Relaxed structures: P3121 GeO2(10-11) on Fd-3m C(110)

1 cell of GeO2(10-11) on 4 of C(110), with [1-210] along [1-10]; the film is strained by +2.1% and +0.5% in the plane and −0.6% along its normal. The learned potential PET-MAD placed the film on the substrate, for up to three pairs of terminations. DFT then relaxed up to 6 Å on each side of the interface, with the rest of the substrate held and the rest of the film rigid, and the same atoms of each slab alone.

The strained slab of P3121 GeO2(10-11) alone (18 Ge and 36 O atoms), relaxed in r2SCAN+rVV10:
54
Lattice="-5.0329 0 0 -2.5165 -7.1176 0 0 0 33.6" pbc="T T F"
O -5.752 -5.336 7.199
O -1.273 -0.457 7.759
Ge -4.827 -6.193 8.239
O -4.164 -2.27 8.322
Ge -0.72 -1.689 8.793
O -1.61 -3.189 8.969
Ge -3.279 -3.525 9.094
O -3.641 -5.174 9.265
O -5.573 -6.965 9.728
O -0.585 -1.181 10.487
O -3.595 -3.177 11.084
Ge -5.445 -6.325 11.314
O -6.361 -4.824 11.548
Ge -4.565 -1.738 11.718
O -3.894 -5.993 12.05
Ge -2.944 -4.558 12.11
O -3.501 -0.522 12.349
O -5.547 -2.256 13.05
O -3.032 -3.953 13.743
O -6.074 -5.73 14.522
Ge -5.454 -1.722 14.715
O -1.299 -0.224 14.932
Ge -2.02 -4.393 15.09
O -3.815 -1.444 15.239
Ge -5.452 -7.065 15.462
O -6.085 -3.049 15.66
O -3.03 -4.841 16.436
O -5.549 -6.538 17.129
O -1.041 -1.197 17.908
Ge -2.938 -4.307 18.101
O -3.815 -2.808 18.318
Ge -4.536 -6.978 18.475
O -6.332 -4.029 18.625
Ge -5.452 -2.532 18.848
O -3.568 -5.634 19.046
O -3.031 -0.308 19.821
O -5.549 -2.005 20.515
O -3.558 -3.782 21.294
Ge -5.488 -6.84 21.453
O -6.448 -5.418 21.591
Ge -4.614 -2.538 21.868
O -3.89 -6.594 22.074
Ge -2.976 -5.097 22.311
O -3.613 -1.105 22.508
O -5.696 -3.044 23.097
O -3.121 -4.478 23.908
O -6.209 -6.24 24.383
Ge -3.295 -0.773 24.455
O -1.629 -1.053 24.71
Ge -5.775 -2.565 24.8
O -4.179 -2.011 25.258
Ge -2.316 -5.187 25.377
O -6.306 -3.812 25.826
O -3.216 -5.944 26.527
